Relaxed point defects in La5Si3N9 (Cmce)

Each is one defect in a periodic cell, named by the atoms that it adds and removes. Nearby atoms may have rearranged, and its site needn't be the most stable one. Unless it was free, the lattice is the bulk crystal's, which may come from another functional.

One N vacancy (La40N71Si24), relaxed in r2SCAN:
135
Lattice="10.6768 0 0 21.3536 11.4356 0 21.3536 0 16.0312" pbc="T T T"
N 3.94 1.672 0.008
N 6.737 1.672 0.008
N 19.952 7.384 0.007
N 22.756 7.384 0.007
La 23.578 11.426 0.021
La 29.806 11.426 0.021
Si 16.015 2.717 0.278
Si 21.354 8.418 0.281
N 10.677 1.538 0.709
N 16.015 7.265 0.705
La 5.338 0.034 1.832
La 21.354 5.75 1.809
N 16.015 3.083 1.992
N 21.354 8.805 1.986
La 8.42 2.922 2.087
La 12.933 2.922 2.087
La 24.444 8.632 2.087
La 28.94 8.632 2.087
N 13.473 5.305 2.479
N 18.558 5.305 2.479
N 23.898 11.02 2.492
N 29.486 11.02 2.492
La 16.015 5.507 2.597
La 32.03 11.225 2.603
N 21.354 3.858 3.3
N 26.692 9.571 3.298
Si 16.015 2.539 3.63
Si 21.354 8.257 3.623
N 14.685 1.487 3.89
N 17.346 1.487 3.89
N 20.022 7.207 3.882
N 22.685 7.207 3.882
Si 8.008 0.404 4.014
Si 13.346 0.404 4.014
Si 18.684 6.123 4.006
Si 24.023 6.123 4.006
N 9.347 1.488 4.132
N 12.007 1.488 4.132
N 25.362 7.203 4.132
N 28.022 7.203 4.132
Si 10.677 2.541 4.392
Si 26.692 8.257 4.39
N 16.015 3.856 4.722
N 32.03 9.577 4.716
La 21.354 5.505 5.395
La 37.369 11.228 5.418
N 18.814 5.312 5.535
N 23.894 5.312 5.535
N 29.239 11.034 5.548
N 34.822 11.034 5.548
La 13.761 2.923 5.925
La 18.269 2.923 5.925
La 29.785 8.649 5.931
La 34.276 8.649 5.931
N 21.354 3.083 6.033
N 26.692 8.806 6.025
La 10.677 0.055 6.178
La 26.692 5.762 6.189
N 16.015 1.561 7.299
N 32.03 7.3 7.284
Si 26.692 8.443 7.737
Si 21.354 2.715 7.75
N 19.958 1.673 8.025
N 22.75 1.673 8.025
N 25.286 4.025 8.033
N 28.098 4.025 8.033
La 23.542 5.734 7.996
La 29.842 5.734 7.996
N 25.293 7.4 8.012
N 28.091 7.4 8.012
La 35.174 11.433 8.018
La 39.564 11.433 8.018
N 30.641 9.771 8.059
N 33.419 9.771 8.059
Si 26.692 2.991 8.292
Si 32.03 8.707 8.304
N 21.354 4.146 8.748
N 37.369 9.878 8.735
La 26.692 5.686 9.83
La 42.707 11.343 9.776
N 26.692 2.627 10.009
La 18.975 2.871 10.017
La 23.732 2.871 10.017
N 32.03 8.327 10.01
La 35.113 8.491 10.107
La 39.625 8.491 10.107
N 18.6 0.476 10.537
N 24.107 0.476 10.537
N 29.487 6.094 10.484
N 34.574 6.094 10.484
La 16.015 0.204 10.625
La 32.03 5.891 10.612
N 37.369 7.576 11.308
Si 42.707 8.883 11.642
Si 26.692 3.167 11.652
N 25.366 4.219 11.902
N 28.018 4.219 11.902
N 41.385 9.951 11.886
N 44.03 9.951 11.886
Si 29.366 5.287 12.017
Si 34.695 5.287 12.017
Si 40.048 11.034 12.028
Si 45.367 11.034 12.028
N 30.699 4.18 12.113
N 33.362 4.18 12.113
N 36.037 9.953 12.121
N 38.7 9.953 12.121
Si 32.03 3.088 12.349
Si 37.369 8.9 12.394
N 26.692 1.844 12.736
N 32.03 7.571 12.739
La 37.369 5.918 13.423
La 21.354 0.128 13.516
N 34.812 6.101 13.541
N 39.926 6.101 13.541
N 18.823 0.373 13.574
N 23.884 0.373 13.574
La 24.423 2.76 13.923
La 28.961 2.76 13.923
La 40.465 8.485 13.942
La 44.949 8.485 13.942
N 32.03 2.582 14.023
N 37.369 8.351 14.03
La 32.03 5.619 14.174
La 48.046 11.385 14.219
N 37.369 4.153 15.318
N 42.707 9.844 15.303
Si 32.03 2.966 15.74
Si 37.369 8.702 15.746
N 30.631 4.01 16.008
N 33.43 4.01 16.008
La 35.164 5.694 16.021
La 39.574 5.694 16.021
N 46.649 9.743 16.029
N 49.442 9.743 16.029
